Relaxed point defects in TiCoGa5 (I4/mmm)

Each is one defect in a periodic cell, named by the atoms that it adds and removes. Nearby atoms may have rearranged, and its site needn't be the most stable one. Unless it was free, the lattice is the bulk crystal's, which may come from another functional.

One interstitial H atom (Co4Ga20HTi4), relaxed in r2SCAN with the lattice free:
29
Lattice="3.9591 3.9591 0 3.9689 -3.9689 0 -9.9221 9.9221 -13.5184" pbc="T T T"
Ga -5.883 7.942 -13.509
H -3.972 7.94 -13.509
Ga -3.974 9.851 -13.509
Ga -7.939 9.998 -13.509
Ga -6.03 11.907 -13.509
Co -5.952 5.961 -12.146
Co -5.956 9.925 -12.147
Ga -3.969 5.957 -10.848
Ga -5.955 7.943 -10.848
Ga -1.989 7.937 -10.848
Ga -3.975 9.923 -10.848
Ti -5.952 5.961 -8.959
Ti -1.988 5.956 -8.964
Ga -3.967 3.976 -8.835
Ga -3.972 7.94 -8.839
Ga 0 1.99 -6.75
Ga -1.984 3.974 -6.75
Ga 1.978 3.968 -6.75
Ga -0.006 5.953 -6.75
Ga -1.983 1.992 -4.665
Ga 1.981 1.987 -4.661
Ti 0.002 0.007 -4.541
Ti -0.003 3.971 -4.536
Ga 1.984 0.004 -2.653
Ga -0.002 1.99 -2.653
Ga 3.964 1.984 -2.653
Ga 1.979 3.97 -2.653
Co 0.002 0.007 -1.355
Co 3.966 0.002 -1.353
